Relaxed surfaces of Fe5Al3B2 (P4/mbm)

Miller indices refer to the conventional cell with roughly a = 8.6 Å, c = 2.8 Å. A slab's termination, or an adsorbate's site, needn't be the most stable one. Unless it was free, the lattice is the bulk crystal's, which may come from another functional.

A (110) slab with F added as an adsorbate (Al24B16FFe40), relaxed in r2SCAN with the first 52 atoms held:
81
Lattice="5.7321 0 0 0 12.2418 0 0 0 25.491" pbc="T T F"
Al 0 3.06 5.97
Al 2.866 3.06 5.97
Fe 1.433 7.764 5.968
Fe 4.299 7.764 5.968
Fe 1.433 10.598 5.968
Fe 4.299 10.598 5.968
B 0 9.181 6.295
B 2.866 9.181 6.295
Fe 1.433 0.944 6.566
Fe 4.299 0.944 6.566
Fe 1.433 5.177 6.566
Fe 4.299 5.177 6.566
B 0 1.526 7.94
B 2.866 1.526 7.94
B 0 4.595 7.94
B 2.866 4.595 7.94
Fe 1.433 9.181 7.948
Fe 4.299 9.181 7.948
Al 0 6.931 8.015
Al 2.866 6.931 8.015
Al 0 11.431 8.015
Al 2.866 11.431 8.015
Fe 1.433 3.06 8.072
Fe 4.299 3.06 8.072
Fe 1.433 0.929 9.308
Fe 4.299 0.929 9.308
Fe 1.433 5.192 9.308
Fe 4.299 5.192 9.308
B 0 9.181 9.507
B 2.866 9.181 9.507
Fe 1.433 7.863 10.121
Fe 4.299 7.863 10.121
Fe 1.433 10.5 10.121
Fe 4.299 10.5 10.121
Al 0 3.06 10.159
Al 2.866 3.06 10.159
Al 0 0 11.05
Al 2.866 0 11.05
Al 0 6.121 11.05
Al 2.866 6.121 11.05
Al 0 9.181 11.941
Al 2.866 9.181 11.941
Fe 1.433 1.742 11.979
Fe 4.299 1.742 11.979
Fe 1.433 4.379 11.979
Fe 4.299 4.379 11.979
B 0 3.06 12.594
B 2.866 3.06 12.594
Fe 1.433 7.05 12.792
Fe 4.299 7.05 12.792
Fe 1.433 11.313 12.792
Fe 4.299 11.313 12.792
Fe 1.433 9.174 14.007
Fe 4.299 9.179 14.002
Fe 4.299 3.099 14.134
Al 0.014 5.266 14.098
Al 2.852 5.266 14.098
B 0.011 7.674 14.133
B 2.855 7.674 14.133
B 0 10.695 14.128
B 2.866 10.695 14.128
Al 0 0.871 14.161
Al 2.866 0.871 14.161
Fe 1.433 3.098 14.153
Fe 4.299 7.044 15.41
Fe 1.433 11.32 15.451
Fe 4.299 11.307 15.461
Fe 1.433 7.102 15.553
B 0.01 3.311 15.676
B 2.856 3.311 15.676
Al 2.871 9.227 16.04
Al 5.727 9.227 16.04
Fe 4.299 4.606 16.221
Fe 1.433 1.95 16.297
Fe 4.299 1.953 16.308
Fe 1.433 4.649 16.388
Al 0.001 0.094 17.091
Al 2.865 0.094 17.091
Al 2.968 6.417 17.361
Al 5.63 6.417 17.361
F 4.299 6.759 18.675
